Relaxed structures: In0.8125Ga0.1875As0.375P0.625/In0.6875Ga0.3125As0.5P0.5 on InP(001)

Each layer is strained to the substrate's lattice, and an alloy is one quasirandom cell.

A superlattice of the two layers (As25Ga10In38P23), relaxed in r2SCAN:
96
Lattice="8.3226 0 0 0 8.3226 0 0 0 35.0137" pbc="T T T"
In 8.221 4.222 0.795
In 4.246 8.276 0.78
In 8.229 8.256 0.762
In 4.257 4.213 0.853
As 2.072 8.32 2.2
As 2.055 4.164 2.253
P 6.242 8.222 2.344
P 6.266 4.268 2.411
In 6.233 2.059 3.733
Ga 6.257 6.271 3.712
In 2.078 2.058 3.793
In 2.052 6.264 3.762
As 4.264 6.243 5.123
P 4.18 2.08 5.206
As 8.21 6.342 5.218
As 8.289 1.977 5.334
In 4.191 0.014 6.661
In 4.201 4.147 6.665
In 8.284 4.197 6.715
Ga 8.276 8.282 6.726
P 1.987 8.321 7.99
P 2.096 4.151 8.084
P 6.319 8.235 8.096
P 6.226 4.251 8.189
In 2.057 2.05 9.522
In 6.261 2.057 9.5
In 2.111 6.264 9.475
Ga 6.218 6.265 9.453
P 4.281 6.274 10.823
P 4.183 2.056 10.938
As 8.215 6.25 10.876
P 8.297 2.071 10.986
In 4.244 4.2 12.311
In 8.243 0.009 12.446
In 8.249 4.15 12.419
In 4.249 8.288 12.376
As 2.116 4.151 13.815
As 2.107 0.013 13.852
P 6.213 4.247 13.925
P 6.221 8.241 13.978
In 6.188 2.103 15.336
In 2.081 6.232 15.349
Ga 6.237 6.225 15.261
In 2.149 2.094 15.415
As 4.285 6.215 16.738
As 8.197 6.224 16.737
P 4.202 2.109 16.9
As 8.298 2.101 16.855
In 4.228 8.309 18.274
In 8.263 8.287 18.325
In 4.194 4.181 18.373
In 8.299 4.201 18.385
P 2.085 4.19 19.787
As 2.104 8.306 19.753
As 6.222 8.232 19.945
As 6.247 4.257 20.001
In 2.104 2.117 21.246
In 2.073 6.219 21.298
In 6.221 2.06 21.424
Ga 6.262 6.27 21.405
P 8.26 6.326 22.7
As 0.064 1.987 22.845
As 4.227 6.229 22.807
As 4.098 2.097 22.932
Ga 0.064 8.221 24.125
In 0.011 4.245 24.17
Ga 4.148 4.206 24.237
Ga 4.097 8.28 24.181
As 6.257 8.305 25.411
P 6.154 4.179 25.495
P 2.068 8.188 25.481
P 2.166 4.282 25.562
In 2.065 2.057 26.862
In 6.268 2.104 26.921
Ga 2.099 6.252 26.899
In 6.224 6.222 26.97
P 0.128 6.229 28.248
P 4.033 6.251 28.29
P 0.018 2.095 28.363
As 4.154 2.074 28.424
In 0.024 8.287 29.746
In 0.071 4.2 29.788
In 4.094 4.255 29.855
In 4.144 8.23 29.855
As 6.266 4.299 31.312
As 6.277 8.187 31.342
As 2.05 0 31.367
P 2.06 4.177 31.351
In 6.239 2.092 32.719
In 2.081 2.136 32.846
Ga 6.304 6.23 32.819
In 2.013 6.202 32.861
As 4.275 6.22 34.205
P 8.195 6.225 34.245
As 4.214 2.105 34.339
As 8.269 2.092 34.327
